Relaxed crystal structures

CuHfSnO5 (P3m1), relaxed in r2SCAN+rVV10:
{"group": "P3m1", "cell": {"a": 3.213, "c": 11.157}, "sites": [["Cu", "1a", 0, 0, 0], ["Hf", "1b", "1/3", "2/3", 0.3096], ["Sn", "1a", 0, 0, 0.6754], ["O", "1a", 0, 0, 0.3951], ["O", "1b", "1/3", "2/3", 0.5891], ["O", "1b", "1/3", "2/3", 1.0034], ["O", "1c", "2/3", "1/3", 0.224], ["O", "1c", "2/3", "1/3", 0.7632]]}

CuHfSnO5 (P212121), relaxed in r2SCAN+rVV10:
{"group": "P2_12_12_1", "cell": {"a": 6.828, "b": 3.664, "c": 14.826}, "sites": [["Cu", "4a", 0.38, 0.7518, 0.9981], ["Hf", "4a", 0.1254, 0.1598, 0.849], ["Sn", "4a", 0.1361, 0.3435, 0.1764], ["O", "4a", 0.3544, 0.3597, 0.0897], ["O", "4a", 0.3715, 0.3382, 0.2725], ["O", "4a", 0.4046, 0.1374, 0.9046], ["O", "4a", 0.1284, 0.6784, 0.9439], ["O", "4a", 0.1228, 0.8433, 0.2272]]}

CuHfSnO5 (Cc), relaxed in r2SCAN+rVV10:
{"group": "Cc", "cell": {"a": 10.548, "b": 5.336, "c": 7.359, "beta": 113.02}, "sites": [["Cu", "4a", 0, 0.0022, 0], ["Hf", "4a", 0.1357, 0.494, 0.2268], ["Sn", "4a", 0.3668, 0.0066, 0.7756], ["O", "4a", 0.0827, 0.361, 0.9455], ["O", "4a", 0.1782, 0.1548, 0.654], ["O", "4a", 0.3205, 0.3432, 0.3456], ["O", "4a", 0.4094, 0.146, 0.0512], ["O", "4a", 0.4978, 0.2898, 0.7511]]}

CuHfSnO5 (Cc), relaxed in r2SCAN+rVV10:
{"group": "Cc", "cell": {"a": 10.609, "b": 5.229, "c": 7.224, "beta": 109.92}, "sites": [["Sn", "4a", 0, -0.0098, 0], ["Hf", "4a", 0.1418, 0.4957, 0.2466], ["Cu", "4a", 0.367, -0.0024, 0.7675], ["O", "4a", 0.1031, 0.3163, 0.9698], ["O", "4a", 0.1813, 0.1797, 0.638], ["O", "4a", 0.3232, 0.3429, 0.3471], ["O", "4a", 0.4231, 0.1453, 0.0521], ["O", "4a", 0.5011, 0.3048, 0.748]]}

CuHfSnO5 (Cmc21), relaxed in r2SCAN+rVV10:
{"group": "Cmc2_1", "cell": {"a": 3.963, "b": 10.349, "c": 10.243}, "sites": [["Cu", "4a", 0, 0.171, 0.25], ["Hf", "4a", 0, 0.1595, 0.5857], ["Sn", "4a", 0, 0.119, 0.9451], ["O", "4a", 0, 0.781, 0.2766], ["O", "4a", 0, 0.0294, 0.1264], ["O", "4a", 0, 0.0703, 0.4005], ["O", "4a", 0, 0.2826, 0.0869], ["O", "4a", 0, 0.332, 0.4655]]}

CuHfSnO5 (P21), relaxed in r2SCAN+rVV10:
{"group": "P2_1", "cell": {"a": 3.218, "b": 4.781, "c": 24.387, "beta": 91.7}, "sites": [["Sn", "2a", 0.7608, 0.5, 0.0482], ["Sn", "2a", 0.2825, 0.0003, 0.1445], ["Hf", "2a", 0.8048, 0.4967, 0.2427], ["Hf", "2a", 0.3277, 0.0046, 0.3413], ["Cu", "2a", 0.5493, 0.5914, 0.4449], ["Cu", "2a", 1.0125, 0.1098, 0.4488], ["O", "2a", 0.2522, 0.3116, 0.0097], ["O", "2a", 0.2695, 0.6882, 0.0869], ["O", "2a", 0.7738, 0.1888, 0.1059], ["O", "2a", 0.7912, 0.8095, 0.1836], ["O", "2a", 0.2957, 0.3057, 0.2032], ["O", "2a", 0.3142, 0.6765, 0.2837], ["O", "2a", 0.8148, 0.1733, 0.3001], ["O", "2a", 0.834, 0.8309, 0.3886], ["O", "2a", 0.3385, 0.3098, 0.3981], ["O", "2a", 0.269, 0.3703, 0.5025]]}

CuHfSnO5 (P1), relaxed in r2SCAN+rVV10:
{"group": "P1", "cell": {"a": 3.218, "b": 4.776, "c": 60.797, "alpha": 90.75, "beta": 88.89, "gamma": 90.28}, "sites": [["Sn", "1a", 0.5, 0.505, 0], ["Sn", "1a", 0.9842, 0.0057, 0.0382], ["Sn", "1a", 0.47, 0.5141, 0.0769], ["Sn", "1a", 0.9558, 0.0198, 0.1155], ["Sn", "1a", 0.4417, 0.5266, 0.1542], ["Sn", "1a", 0.9275, 0.0329, 0.1929], ["Sn", "1a", 0.4134, 0.5394, 0.2316], ["Sn", "1a", 0.8992, 0.046, 0.2703], ["Sn", "1a", 0.3851, 0.5523, 0.309], ["Sn", "1a", 0.8709, 0.0585, 0.3477], ["Hf", "1a", 0.3567, 0.5623, 0.3872], ["Hf", "1a", 0.8421, 0.0682, 0.4271], ["Hf", "1a", 0.3275, 0.5744, 0.4671], ["Hf", "1a", 0.8129, 0.0811, 0.5071], ["Hf", "1a", 0.2982, 0.5876, 0.547], ["Hf", "1a", 0.7836, 0.0944, 0.587], ["Hf", "1a", 0.269, 0.6008, 0.627], ["Hf", "1a", 0.7543, 0.1085, 0.6669], ["Hf", "1a", 0.2401, 0.6143, 0.7069], ["Hf", "1a", 0.7256, 0.1296, 0.7464], ["Cu", "1a", 0.8933, 0.7341, 0.7879], ["Cu", "1a", 0.3552, 0.2474, 0.7892], ["Cu", "1a", 0.8478, 0.3083, 0.8308], ["Cu", "1a", 0.3515, 0.8131, 0.8308], ["Cu", "1a", 0.8367, 0.8799, 0.8732], ["Cu", "1a", 0.3347, 0.3789, 0.8731], ["Cu", "1a", 0.8184, 0.4444, 0.9152], ["Cu", "1a", 0.3258, 0.952, 0.9156], ["Cu", "1a", 0.8317, 0.0124, 0.9597], ["Cu", "1a", 0.2712, 0.5297, 0.9557], ["O", "1a", 0.9917, 0.6746, 0.0166], ["O", "1a", 0.9929, 0.3265, 0.9813], ["O", "1a", 0.4778, 0.8262, 0.054], ["O", "1a", 0.4907, 0.1806, 0.0218], ["O", "1a", 0.9649, 0.7047, 0.0923], ["O", "1a", 0.9752, 0.3243, 0.0612], ["O", "1a", 0.4497, 0.8319, 0.1308], ["O", "1a", 0.462, 0.207, 0.1001], ["O", "1a", 0.9367, 0.7205, 0.1694], ["O", "1a", 0.9467, 0.333, 0.1389], ["O", "1a", 0.4214, 0.8437, 0.2081], ["O", "1a", 0.4337, 0.2218, 0.1777], ["O", "1a", 0.9084, 0.7337, 0.2468], ["O", "1a", 0.9184, 0.3454, 0.2164], ["O", "1a", 0.3931, 0.857, 0.2855], ["O", "1a", 0.4054, 0.2348, 0.2551], ["O", "1a", 0.88, 0.746, 0.3243], ["O", "1a", 0.8901, 0.3586, 0.2937], ["O", "1a", 0.3647, 0.867, 0.363], ["O", "1a", 0.377, 0.2485, 0.3325], ["O", "1a", 0.852, 0.7607, 0.4025], ["O", "1a", 0.8614, 0.363, 0.3718], ["O", "1a", 0.3356, 0.872, 0.4424], ["O", "1a", 0.3486, 0.2636, 0.4118], ["O", "1a", 0.8228, 0.7745, 0.4824], ["O", "1a", 0.8322, 0.3736, 0.4517], ["O", "1a", 0.3063, 0.886, 0.5224], ["O", "1a", 0.3194, 0.276, 0.4916], ["O", "1a", 0.7935, 0.7875, 0.5624], ["O", "1a", 0.803, 0.3877, 0.5316], ["O", "1a", 0.2771, 0.9, 0.6024], ["O", "1a", 0.2902, 0.2888, 0.5715], ["O", "1a", 0.7642, 0.7989, 0.6425], ["O", "1a", 0.7737, 0.4018, 0.6115], ["O", "1a", 0.2477, 0.9171, 0.6827], ["O", "1a", 0.2609, 0.2995, 0.6513], ["O", "1a", 0.7351, 0.797, 0.7234], ["O", "1a", 0.7448, 0.4202, 0.6909], ["O", "1a", 0.2137, 0.959, 0.7654], ["O", "1a", 0.2292, 0.2936, 0.7297], ["O", "1a", 0.7197, 0.4377, 0.7693], ["O", "1a", 0.0422, 1.0215, 0.8094], ["O", "1a", 0.5519, 0.5301, 0.8101], ["O", "1a", 0.6554, 0.5958, 0.852], ["O", "1a", 0.1508, 0.0953, 0.8519], ["O", "1a", 0.021, 0.1628, 0.8943], ["O", "1a", 0.5157, 0.6635, 0.8943], ["O", "1a", 0.6426, 0.7369, 0.936], ["O", "1a", 0.1091, 0.2285, 0.937], ["O", "1a", 0.4447, 0.8032, 0.9768]]}

CuHfSnO5 (Cmc21), relaxed in r2SCAN+rVV10:
{"group": "Cmc2_1", "cell": {"a": 25.655, "b": 5.282, "c": 5.139}, "sites": [["Cu", "4a", 0, 0.1404, 0.1504], ["Cu", "4a", 0, 0.6124, 0.08], ["Sn", "8b", 0.1071, 0.721, 0.3038], ["Hf", "8b", 0.198, 0.2147, 0.2893], ["O", "8b", 0.2639, 0.3808, 0.4263], ["O", "8b", 0.1588, 0.4989, 0.0367], ["O", "8b", 0.1469, 0.0175, 0.5472], ["O", "8b", 0.0485, 0.8749, 0.1093], ["O", "8b", 0.0596, 0.3843, 0.1119]]}

HfSnO4 (Pca21), relaxed in r2SCAN+rVV10:
{"group": "Pca2_1", "cell": {"a": 5.191, "b": 10.034, "c": 5.064}, "sites": [["Hf", "4a", 0.972, 0.8672, 0.25], ["Sn", "4a", 0.4737, 0.6307, 0.2812], ["O", "4a", 0.1339, 0.0384, 0.3854], ["O", "4a", 0.2325, 0.775, -0.0219], ["O", "4a", 0.7827, 0.7273, 0.5145], ["O", "4a", 0.6323, 0.4579, 0.1462]]}

CuHfSnO5 (Cmc21), relaxed in r2SCAN+rVV10:
{"group": "Cmc2_1", "cell": {"a": 24.934, "b": 5.631, "c": 5.3}, "sites": [["Cu", "4a", 0, 0.13, 0.42], ["Cu", "4a", 0, 0.6353, 0.498], ["Sn", "8b", 0.1045, 0.6731, 0.2689], ["Hf", "8b", 0.2008, 0.1771, 0.2761], ["O", "8b", 0.2554, 0.3926, 0.4494], ["O", "8b", 0.1478, 0.3987, 0.0961], ["O", "8b", 0.1573, 0.1062, 0.6009], ["O", "8b", 0.0519, 0.879, 0.4513], ["O", "8b", 0.0549, 0.3908, 0.4628]]}

HfSnO4 (Pca21), relaxed in r2SCAN+rVV10:
{"group": "Pca2_1", "cell": {"a": 5.715, "b": 9.636, "c": 5.218}, "sites": [["Hf", "4a", 0.9267, 0.8731, 0.25], ["Sn", "4a", 0.4176, 0.6226, 0.2386], ["O", "4a", 0.144, 0.0129, 0.4218], ["O", "4a", 0.145, 0.7369, 0.0665], ["O", "4a", 0.8582, 0.7596, 0.5783], ["O", "4a", 0.6448, 0.4914, 0.4112]]}

CuHfSnO5 (P212121), relaxed in r2SCAN+rVV10:
{"group": "P2_12_12_1", "cell": {"a": 7.031, "b": 3.532, "c": 15.443}, "sites": [["Cu", "4a", 0.407, 0.7477, 1], ["Sn", "4a", 0.1589, 0.1569, 0.8653], ["Hf", "4a", 0.1567, 0.3587, 0.1794], ["O", "4a", 0.3782, 0.3739, 0.0984], ["O", "4a", 0.3499, 0.3537, 0.2908], ["O", "4a", 0.4361, 0.1347, 0.907], ["O", "4a", 0.1568, 0.6837, 0.957], ["O", "4a", 0.1183, 0.8582, 0.2299]]}

CuHfSnO5 (P21/c), relaxed in r2SCAN+rVV10:
{"group": "P2_1/c", "cell": {"a": 13.969, "b": 5.097, "c": 10.909, "beta": 113.18}, "sites": [["Cu", "4e", 0.0154, 0.0326, 0.3709], ["Cu", "4e", 0.1012, 0.4972, 0.6134], ["Hf", "4e", 0.3745, 0.5141, 0.8806], ["Hf", "4e", 0.4333, 0.0391, 0.1102], ["Sn", "4e", 0.182, 0.563, 0.3764], ["Sn", "4e", 0.2299, 0.0237, 0.6111], ["O", "4e", 0.0664, 0.6939, 0.7413], ["O", "4e", 0.1065, 0.7213, 0.9973], ["O", "4e", 0.1261, 0.1625, 0.7021], ["O", "4e", 0.129, 0.2122, 0.9747], ["O", "4e", 0.2662, 0.722, 0.269], ["O", "4e", 0.3033, 0.7056, 0.017], ["O", "4e", 0.3133, 0.2022, 0.9482], ["O", "4e", 0.3365, 0.2002, 0.2038], ["O", "4e", 0.4653, 0.6824, 0.7799], ["O", "4e", 0.4931, 0.748, 0.5217]]}
